Relaxed structures: P4/nmm BiOCl(001) on Imma MgB7(010)

6 cells of BiOCl(001) on 2 of MgB7(010), with [100] along [001]; the film is strained by +3.9% and +2.0% in the plane and −3.9% along its normal. The learned potential PET-MAD placed the film on the substrate, for up to three pairs of terminations. DFT then relaxed up to 6 Å on each side of the interface, with the rest of the substrate held and the rest of the film rigid, and the same atoms of each slab alone.

The interface (224 B, 36 Bi, 36 Cl, 32 Mg and 36 O atoms), relaxed in r2SCAN+rVV10:
364
Lattice="0 8.0925 0 -11.909 0 0 0 0 56" pbc="T T F"
Mg -7.411 1.989 6.968
Mg -1.456 1.989 6.968
Mg -5.974 5.217 7.439
Mg -0.02 5.217 7.439
B -5.965 7.854 7.881
B -0.011 7.854 7.881
B -8.909 4.261 7.952
B -2.955 4.261 7.952
B -11.88 3.065 8.194
B -5.925 3.065 8.194
B -8.952 0.984 8.339
B -2.997 0.984 8.339
B -11.883 1.389 8.64
B -5.928 1.389 8.64
B -8.94 2.672 8.642
B -2.985 2.672 8.642
B -7.411 0.346 8.736
B -1.456 0.346 8.736
B -10.451 0.353 8.732
B -4.497 0.353 8.732
B -10.388 3.699 8.737
B -4.434 3.699 8.737
B -7.455 3.698 8.767
B -1.501 3.698 8.767
B -9.858 5.392 8.93
B -7.998 5.39 8.94
B -3.904 5.392 8.93
B -2.043 5.39 8.94
B -10.96 6.776 8.954
B -6.895 6.773 8.961
B -5.006 6.776 8.954
B -0.94 6.773 8.961
B -10.977 1.325 10.225
B -6.882 1.327 10.236
B -5.022 1.325 10.225
B -0.928 1.327 10.236
B -9.859 2.719 10.237
B -3.904 2.719 10.237
B -7.999 2.719 10.255
B -2.045 2.719 10.255
B -10.394 4.409 10.399
B -7.463 4.406 10.415
B -4.439 4.409 10.399
B -1.508 4.406 10.415
B -10.438 7.732 10.401
B -7.427 7.734 10.406
B -4.483 7.732 10.401
B -1.473 7.734 10.406
B -8.93 5.47 10.452
B -2.976 5.47 10.452
B -5.954 6.676 10.466
B 0.001 6.676 10.466
B -11.907 4.97 11.085
B -5.953 4.97 11.085
B -8.931 7.168 11.09
B -2.977 7.168 11.09
B -11.908 0.204 11.302
B -5.953 0.204 11.302
B -8.932 3.841 11.303
B -2.978 3.841 11.303
Mg -8.932 1.097 12.168
Mg -2.977 1.097 12.168
Mg -5.955 2.95 12.168
Mg 0 2.95 12.168
Mg -10.42 6.069 12.168
Mg -7.443 6.069 12.168
Mg -4.466 6.069 12.168
Mg -1.489 6.069 12.168
B -5.955 0.198 13.039
B 0 0.198 13.039
B -8.932 3.848 13.039
B -2.977 3.848 13.039
B -5.955 4.98 13.296
B 0 4.98 13.296
B -8.932 7.159 13.296
B -2.977 7.159 13.296
B -8.932 5.473 13.911
B -2.977 5.473 13.911
B -5.955 6.666 13.911
B 0 6.666 13.911
B -10.403 4.408 13.958
B -7.461 4.408 13.958
B -4.448 4.408 13.958
B -1.506 4.408 13.958
B -10.438 7.731 13.958
B -7.426 7.731 13.958
B -4.483 7.731 13.958
B -1.471 7.731 13.958
B -10.982 1.322 14.106
B -6.881 1.322 14.106
B -5.027 1.322 14.106
B -0.927 1.322 14.106
B -9.859 2.724 14.106
B -8.005 2.724 14.106
B -3.904 2.724 14.106
B -2.05 2.724 14.106
B -9.859 5.368 15.439
B -8.005 5.368 15.439
B -3.904 5.368 15.439
B -2.05 5.368 15.439
B -10.982 6.771 15.439
B -6.881 6.771 15.439
B -5.027 6.771 15.439
B -0.927 6.771 15.439
B -10.438 0.361 15.587
B -7.426 0.361 15.587
B -4.483 0.361 15.587
B -1.471 0.361 15.587
B -5.955 1.427 15.633
B 0 1.427 15.633
B -8.932 2.619 15.633
B -2.977 2.619 15.633
B -10.403 3.685 15.587
B -7.461 3.685 15.587
B -4.448 3.685 15.587
B -1.506 3.685 15.587
B -8.932 0.934 16.249
B -2.977 0.934 16.249
B -5.955 3.113 16.249
B 0 3.113 16.249
B -8.932 4.244 16.505
B -2.977 4.244 16.505
B -5.955 7.894 16.505
B 0 7.894 16.505
Mg -10.42 2.023 17.376
Mg -7.443 2.023 17.376
Mg -4.466 2.023 17.376
Mg -1.489 2.023 17.376
Mg -5.955 5.143 17.376
Mg 0 5.143 17.376
Mg -8.932 6.996 17.376
Mg -2.977 6.996 17.376
B -8.932 4.244 18.247
B -2.977 4.244 18.247
B -5.955 7.894 18.247
B 0 7.894 18.247
B -8.932 0.934 18.504
B -2.977 0.934 18.504
B -5.955 3.113 18.504
B 0 3.113 18.504
B -5.955 1.427 19.119
B 0 1.427 19.119
B -8.932 2.619 19.119
B -2.977 2.619 19.119
B -10.438 0.361 19.166
B -7.426 0.361 19.166
B -4.484 0.361 19.166
B -1.471 0.361 19.166
B -10.403 3.685 19.166
B -7.461 3.685 19.166
B -4.448 3.685 19.166
B -1.506 3.685 19.166
B -9.859 5.368 19.314
B -8.005 5.368 19.314
B -3.904 5.368 19.314
B -2.05 5.368 19.314
B -10.982 6.771 19.314
B -6.881 6.771 19.314
B -5.027 6.771 19.314
B -0.927 6.771 19.314
B -10.982 1.322 20.647
B -6.881 1.322 20.647
B -5.027 1.322 20.647
B -0.927 1.322 20.647
B -9.859 2.724 20.647
B -8.005 2.724 20.647
B -3.904 2.724 20.647
B -2.05 2.724 20.647
B -10.403 4.408 20.795
B -7.461 4.408 20.795
B -4.448 4.408 20.795
B -1.506 4.408 20.795
B -8.932 5.473 20.841
B -2.977 5.473 20.841
B -5.955 6.666 20.841
B 0 6.666 20.841
B -10.438 7.731 20.795
B -7.426 7.731 20.795
B -4.483 7.731 20.795
B -1.471 7.731 20.795
B -5.955 4.98 21.457
B 0 4.98 21.457
B -8.932 7.159 21.457
B -2.977 7.159 21.457
B -5.955 0.198 21.713
B 0 0.198 21.713
B -8.932 3.848 21.713
B -2.977 3.848 21.713
Mg -8.932 1.097 22.584
Mg -2.977 1.097 22.584
Mg -5.955 2.95 22.584
Mg 0 2.95 22.584
Mg -10.42 6.069 22.584
Mg -7.443 6.069 22.584
Mg -4.466 6.069 22.584
Mg -1.489 6.069 22.584
B -5.952 0.217 23.48
B -0.011 0.216 23.468
B -8.931 3.824 23.492
B -2.985 3.819 23.458
B -5.955 4.971 23.693
B -0.002 4.972 23.702
B -8.931 7.158 23.704
B -2.98 7.161 23.708
B -8.929 5.463 24.306
B -2.98 5.452 24.292
B -5.958 6.668 24.313
B -0.002 6.664 24.325
B -10.446 7.728 24.349
B -10.413 4.393 24.368
B -7.448 4.389 24.363
B -4.455 4.4 24.354
B -1.509 4.404 24.364
B -7.421 7.724 24.381
B -4.486 7.722 24.389
B -1.476 7.726 24.388
B -10.985 1.323 24.529
B -6.881 1.306 24.579
B -5.038 1.316 24.597
B -0.934 1.326 24.557
B -9.863 2.706 24.558
B -7.998 2.699 24.558
B -3.922 2.713 24.565
B -2.043 2.721 24.553
B -9.876 5.379 25.821
B -7.972 5.373 25.82
B -3.914 5.356 25.789
B -2.039 5.354 25.8
B -6.889 6.744 25.821
B -5.014 6.731 25.822
B -10.988 6.766 25.839
B -0.931 6.753 25.852
B -10.428 0.349 25.961
B -7.444 0.346 26.044
B -10.393 3.674 26.048
B -7.444 3.652 26.03
B -4.427 3.701 26.014
B -1.516 3.691 26.021
B -4.511 0.325 26.069
B -1.457 0.346 26.054
B -0.017 1.36 26.121
B -8.921 2.585 26.136
B -2.954 2.661 26.084
B -5.971 1.351 26.183
B -5.938 3.009 26.443
B -0.012 3.039 26.406
B -2.987 0.994 26.501
B -8.919 0.967 26.637
B -8.913 4.216 26.647
B -2.985 4.308 26.898
B -5.968 7.814 26.851
B -11.886 7.888 26.882
Mg -2.889 6.838 27.391
Mg -9.014 7.025 27.398
Mg -10.583 1.496 28.001
Mg -3.885 2.694 28.17
Cl -5.981 7.364 28.742
Cl -5.899 2.779 29.503
Cl -1.84 2.536 29.644
Cl -9.796 6.456 29.616
Cl -9.953 2.931 29.745
Cl -2.019 6.803 29.659
Bi -0.013 0.64 31.056
Bi -7.961 0.705 31.055
Bi -3.947 0.695 31.122
Bi -7.922 4.716 31.118
Bi -3.937 4.72 31.11
Bi -0.018 4.691 31.105
O -9.889 0.668 32.208
O -5.97 0.675 32.211
O -7.921 2.683 32.209
O -3.96 2.708 32.221
O -0.001 2.703 32.242
O -11.899 6.717 32.23
O -4.009 6.724 32.204
O -7.887 6.758 32.176
O -2.014 0.652 32.27
O -9.899 4.716 32.263
O -5.945 4.723 32.257
O -1.987 4.715 32.257
Bi -9.918 6.732 33.45
Bi -9.931 2.691 33.468
Bi -5.953 2.692 33.473
Bi -1.973 2.68 33.493
Bi -1.982 6.745 33.486
Bi -5.957 6.757 33.475
Cl -11.9 0.67 34.718
Cl -7.931 0.67 34.718
Cl -3.961 0.67 34.718
Cl -11.9 4.716 34.718
Cl -7.931 4.716 34.718
Cl -3.961 4.716 34.718
Cl -9.914 2.692 36.79
Cl -5.944 2.692 36.79
Cl -1.974 2.692 36.79
Cl -9.914 6.738 36.79
Cl -5.944 6.738 36.79
Cl -1.974 6.738 36.79
Bi -11.898 0.668 38.077
Bi -7.929 0.668 38.077
Bi -3.959 0.668 38.077
Bi -11.898 4.714 38.077
Bi -7.929 4.714 38.077
Bi -3.959 4.714 38.077
O -9.914 0.669 39.296
O -5.944 0.669 39.296
O -1.974 0.669 39.296
O -11.899 2.69 39.28
O -7.929 2.69 39.28
O -3.96 2.69 39.28
O -9.914 4.715 39.296
O -5.944 4.715 39.296
O -1.974 4.715 39.296
O -11.899 6.736 39.28
O -7.929 6.736 39.28
O -3.96 6.736 39.28
Bi -9.915 2.691 40.5
Bi -5.945 2.691 40.5
Bi -1.976 2.691 40.5
Bi -9.915 6.737 40.5
Bi -5.945 6.737 40.5
Bi -1.976 6.737 40.5
Cl -11.9 0.67 41.787
Cl -7.931 0.67 41.787
Cl -3.961 0.67 41.787
Cl -11.9 4.716 41.787
Cl -7.931 4.716 41.787
Cl -3.961 4.716 41.787
Cl -9.914 2.692 43.859
Cl -5.944 2.692 43.859
Cl -1.974 2.692 43.859
Cl -9.914 6.738 43.859
Cl -5.944 6.738 43.859
Cl -1.974 6.738 43.859
Bi -11.906 0.67 45.157
Bi -7.937 0.67 45.157
Bi -3.967 0.67 45.157
Bi -11.906 4.716 45.157
Bi -7.937 4.716 45.157
Bi -3.967 4.716 45.157
O -11.902 2.692 46.349
O -7.932 2.692 46.349
O -3.962 2.692 46.349
O -11.902 6.738 46.349
O -7.932 6.738 46.349
O -3.962 6.738 46.349
O -9.918 0.672 46.366
O -5.948 0.672 46.366
O -1.979 0.672 46.366
O -9.918 4.718 46.366
O -5.948 4.718 46.366
O -1.979 4.718 46.366
Bi -9.928 2.68 47.563
Bi -5.958 2.68 47.563
Bi -1.989 2.68 47.563
Bi -9.928 6.727 47.563
Bi -5.958 6.727 47.563
Bi -1.989 6.727 47.563
Cl -11.896 0.684 48.891
Cl -7.927 0.684 48.891
Cl -3.957 0.684 48.891
Cl -11.896 4.73 48.891
Cl -7.927 4.73 48.891
Cl -3.957 4.73 48.891

The strained slab of P4/nmm BiOCl(001) alone (36 Bi, 36 Cl and 36 O atoms), relaxed in r2SCAN+rVV10:
108
Lattice="0 8.0925 0 -11.909 0 0 0 0 33.6" pbc="T T F"
Cl -10.003 2.731 7.196
Cl -6.034 2.731 7.201
Cl -2.061 2.731 7.195
Cl -10.005 6.779 7.199
Cl -6.035 6.781 7.195
Cl -2.062 6.779 7.197
Bi -8.033 0.605 8.529
Bi -4.062 0.608 8.527
Bi -0.093 0.604 8.529
Bi -8.033 4.651 8.526
Bi -4.063 4.653 8.527
Bi -0.092 4.651 8.526
O -10.008 0.654 9.743
O -6.038 0.654 9.743
O -2.068 0.655 9.741
O -8.025 2.686 9.729
O -4.053 2.685 9.727
O -0.085 2.685 9.727
O -10.008 4.7 9.742
O -6.038 4.701 9.742
O -2.066 4.699 9.742
O -8.023 6.731 9.728
O -4.055 6.733 9.725
O -0.085 6.73 9.728
Bi -10.012 2.663 10.937
Bi -6.042 2.665 10.936
Bi -2.071 2.665 10.938
Bi -10.012 6.709 10.937
Bi -6.04 6.709 10.936
Bi -2.073 6.709 10.937
Cl -8.02 0.665 12.232
Cl -4.051 0.665 12.232
Cl -0.081 0.665 12.232
Cl -8.02 4.711 12.232
Cl -4.051 4.711 12.232
Cl -0.081 4.711 12.232
Cl -10.003 2.687 14.304
Cl -6.034 2.687 14.304
Cl -2.064 2.687 14.304
Cl -10.003 6.733 14.304
Cl -6.034 6.733 14.304
Cl -2.064 6.733 14.304
Bi -8.018 0.663 15.591
Bi -4.049 0.663 15.591
Bi -0.079 0.663 15.591
Bi -8.018 4.709 15.591
Bi -4.049 4.709 15.591
Bi -0.079 4.709 15.591
O -10.003 0.664 16.81
O -6.034 0.664 16.81
O -2.064 0.664 16.81
O -8.019 2.685 16.794
O -4.05 2.685 16.794
O -0.08 2.685 16.794
O -10.003 4.71 16.81
O -6.034 4.71 16.81
O -2.064 4.71 16.81
O -8.019 6.731 16.794
O -4.05 6.731 16.794
O -0.08 6.731 16.794
Bi -10.005 2.686 18.014
Bi -6.035 2.686 18.014
Bi -2.065 2.686 18.014
Bi -10.005 6.732 18.014
Bi -6.035 6.732 18.014
Bi -2.065 6.732 18.014
Cl -8.02 0.665 19.301
Cl -4.051 0.665 19.301
Cl -0.081 0.665 19.301
Cl -8.02 4.711 19.301
Cl -4.051 4.711 19.301
Cl -0.081 4.711 19.301
Cl -10.003 2.687 21.373
Cl -6.034 2.687 21.373
Cl -2.064 2.687 21.373
Cl -10.003 6.733 21.373
Cl -6.034 6.733 21.373
Cl -2.064 6.733 21.373
Bi -8.026 0.665 22.671
Bi -4.057 0.665 22.671
Bi -0.087 0.665 22.671
Bi -8.026 4.711 22.671
Bi -4.057 4.711 22.671
Bi -0.087 4.711 22.671
O -10.008 0.667 23.88
O -6.038 0.667 23.88
O -2.068 0.667 23.88
O -8.022 2.687 23.863
O -4.052 2.687 23.863
O -0.083 2.687 23.863
O -10.008 4.713 23.88
O -6.038 4.713 23.88
O -2.068 4.713 23.88
O -8.022 6.733 23.863
O -4.052 6.733 23.863
O -0.083 6.733 23.863
Bi -10.018 2.676 25.078
Bi -6.048 2.676 25.078
Bi -2.078 2.676 25.078
Bi -10.018 6.722 25.078
Bi -6.048 6.722 25.078
Bi -2.078 6.722 25.078
Cl -8.016 0.679 26.405
Cl -4.047 0.679 26.405
Cl -0.077 0.679 26.405
Cl -8.016 4.725 26.405
Cl -4.047 4.725 26.405
Cl -0.077 4.725 26.405
